Relaxed point defects in Al3ClS4 (C2)

Each is one defect in a periodic cell, named by the atoms that it adds and removes. Nearby atoms may have rearranged, and its site needn't be the most stable one. Unless it was free, the lattice is the bulk crystal's, which may come from another functional.

Be in place of one Al atom (Al17BeCl6S24, charge +1), relaxed in r2SCAN:
48
Lattice="-5.9304 8.0028 0.1499 -5.9304 -8.0028 0.1499 -0.3001 0 11.4841" pbc="T T T"
Al -5.932 2.84 0.149
Al -5.931 -2.366 0.152
S -4.901 -6.447 0.394
S -4.108 -1.285 0.707
S -4.12 3.954 0.705
S -6.495 6.691 1.83
S -6.599 -3.778 1.898
S -6.558 1.385 1.855
Al -4.864 -0.072 2.337
Al -4.864 5.19 2.323
Al -5.049 -5.317 2.398
Cl -3.02 1.136 2.932
Cl -9.019 3.7 2.911
Cl -9.03 -1.502 3.133
Al -1.224 -0.139 3.521
Al -7.152 2.556 3.712
Al -7.188 -2.664 3.8
S -5.49 -6.62 4.16
S -5.48 -1.219 4.208
S -5.499 4.046 4.179
S -1.941 -1.357 5.158
S -7.901 1.358 5.343
S -7.881 -4.001 5.362
Al -6.08 -5.141 5.892
Al -6.081 0.253 5.893
Al -6.08 5.509 5.892
S -4.28 -4.002 6.424
S -4.26 1.357 6.439
S -10.221 -1.354 6.623
S -6.67 -6.617 7.627
S -6.686 -1.22 7.578
S -6.662 4.046 7.605
Al -4.979 -2.665 7.984
Al -5.008 2.555 8.07
Al -10.939 -0.141 8.263
Cl -3.135 -1.503 8.647
Cl -9.144 1.136 8.853
Cl -3.144 3.703 8.868
Al -7.114 -5.314 9.387
Al -7.3 -0.072 9.448
Al -7.303 5.19 9.459
S -5.563 -3.777 9.889
S -5.606 1.386 9.929
S -5.671 6.69 9.955
S -8.054 -1.286 11.078
S -8.046 3.947 11.071
S -7.262 -6.444 11.391
Be -6.237 7.715 11.632

Be in place of one Al atom (Al17BeCl6S24, atomic moments summing to 0.6 μB), loosely relaxed in r2SCAN:
48
Lattice="-5.9304 8.0028 0.1499 -5.9304 -8.0028 0.1499 -0.3001 0 11.4841" pbc="T T T"
Al -5.975 -7.812 0.215
Al -5.926 -2.473 0.158
Al -5.922 2.867 0.162
S -4.123 -1.342 0.679
S -4.151 4.046 0.703
S -10.093 1.35 0.83
S -6.525 -3.921 1.865
S -6.476 1.386 1.86
S -6.548 6.801 1.955
Al -4.893 -5.459 2.336
Al -4.756 -0.078 2.326
Al -4.895 5.311 2.302
Cl -2.947 1.043 2.984
Cl -8.958 -1.519 3.102
Cl -8.96 3.769 3.086
Be -1.122 -0.035 3.491
Al -7.135 -2.746 3.712
Al -7.147 2.533 3.699
S -5.499 4.065 4.142
S -5.533 -6.629 4.153
S -5.446 -1.262 4.171
S -1.675 -1.07 5.208
S -7.863 1.321 5.344
S -7.862 -3.964 5.351
Al -6.078 -5.165 5.831
Al -6.058 0.184 5.876
Al -6.047 5.43 5.875
S -4.283 -4.019 6.432
S -4.273 1.343 6.433
S -10.302 -1.243 6.557
S -6.689 -6.576 7.602
S -6.672 -1.256 7.598
S -6.678 4.072 7.613
Al -5.033 -2.785 8.049
Al -5.011 2.56 8.061
Al -10.983 -0.063 8.273
Cl -3.197 -1.557 8.66
Cl -3.206 3.806 8.688
Cl -9.122 1.117 8.839
Al -7.312 -5.424 9.479
Al -7.282 -0.099 9.469
Al -7.309 5.244 9.481
S -5.645 -3.933 9.916
S -5.634 1.414 9.919
S -5.658 6.744 9.948
S -2.128 1.329 10.925
S -8.026 -1.34 11.075
S -8.034 3.982 11.079

Be in place of one Al atom (Al35BeCl12S48, charge -1), relaxed in r2SCAN:
96
Lattice="-5.7803 10.6703 -5.5921 5.7803 10.6703 5.5921 12.0108 -2.6676 -6.0419" pbc="T T T"
S 5.667 6.817 -10.003
Al 7.252 5.313 -9.517
Al 7.274 10.512 -9.546
Cl 3.182 9.129 -8.679
Al 5.043 7.882 -8.136
S 6.683 4.107 -7.632
S 6.658 9.424 -7.626
S 10.221 4.011 -6.591
S 10.215 9.342 -6.589
S 10.221 14.659 -6.608
S 4.305 6.688 -6.467
S 4.295 12.027 -6.44
S -1.633 9.339 -6.286
Al 6.084 5.537 -5.91
Al 6.079 10.854 -5.915
Al 0.156 8.196 -5.742
S 7.876 1.347 -5.344
S 7.881 6.673 -5.332
S 7.868 12.004 -5.343
S 7.865 17.34 -5.344
S 1.946 9.344 -5.181
S 1.927 14.69 -5.183
S -4.072 11.949 -5.107
S 11.413 1.413 -4.332
S 11.42 6.749 -4.326
S 11.427 12.071 -4.323
S 5.488 4.086 -4.182
S 5.487 9.416 -4.175
S 5.483 14.744 -4.171
S -0.442 6.75 -4.025
S -0.452 12.081 -4.029
Al 13.094 5.253 -3.865
Al 13.106 10.587 -3.86
Al 7.143 2.58 -3.726
Al 7.141 7.912 -3.721
Al 7.145 13.241 -3.721
Al 7.157 18.588 -3.725
Al 1.205 5.239 -3.556
Al 1.204 10.583 -3.568
Al 1.19 15.928 -3.562
Cl 14.888 6.479 -3.226
Cl 14.923 11.773 -3.22
Cl 8.97 3.797 -3.095
Cl 8.972 9.134 -3.096
Cl 8.975 14.458 -3.103
Cl 3.053 1.127 -2.957
Cl 3.045 6.467 -2.954
Cl 3.038 11.798 -2.939
Cl 3.037 17.126 -2.937
Cl -2.877 9.146 -2.816
Cl -2.909 14.443 -2.822
Al 10.808 2.571 -2.485
Al 10.804 7.915 -2.47
Al 10.822 13.259 -2.477
Al 4.854 -0.087 -2.317
Al 4.87 5.248 -2.321
Al 4.87 10.577 -2.314
Al 4.865 15.909 -2.309
Al -1.084 7.919 -2.175
Al -1.094 13.254 -2.178
S 12.455 4.083 -2.015
S 12.463 9.409 -2.012
S 6.521 1.418 -1.864
S 6.523 6.754 -1.858
S 6.526 12.079 -1.861
S 6.524 17.414 -1.869
S 0.599 4.082 -1.708
S 0.59 9.415 -1.712
S 0.587 14.738 -1.718
S 10.065 6.674 -0.856
S 16.084 9.28 -0.934
S 10.082 12.021 -0.859
S 4.133 4.015 -0.704
S 4.13 9.336 -0.706
S 4.139 14.669 -0.691
Al 11.857 5.527 -0.298
Al 11.87 10.867 -0.304
Al 5.919 2.866 -0.148
Al 5.928 8.204 -0.129
Al 5.931 13.52 -0.124
Be 0.001 0.257 0.001
Al 0 5.521 0.001
Al 0 10.873 0.001
Al 0.001 16.199 0
S 7.706 9.359 0.423
S 7.714 14.693 0.4
S 1.789 6.681 0.55
S 1.796 12.01 0.55
S 1.79 17.328 0.568
S 11.273 9.42 1.414
S 5.328 6.773 1.594
S 5.352 12.089 1.586
Al 6.97 10.55 2.095
Al 4.758 7.981 3.477
Al 4.739 13.178 3.506
S 6.344 9.485 3.961
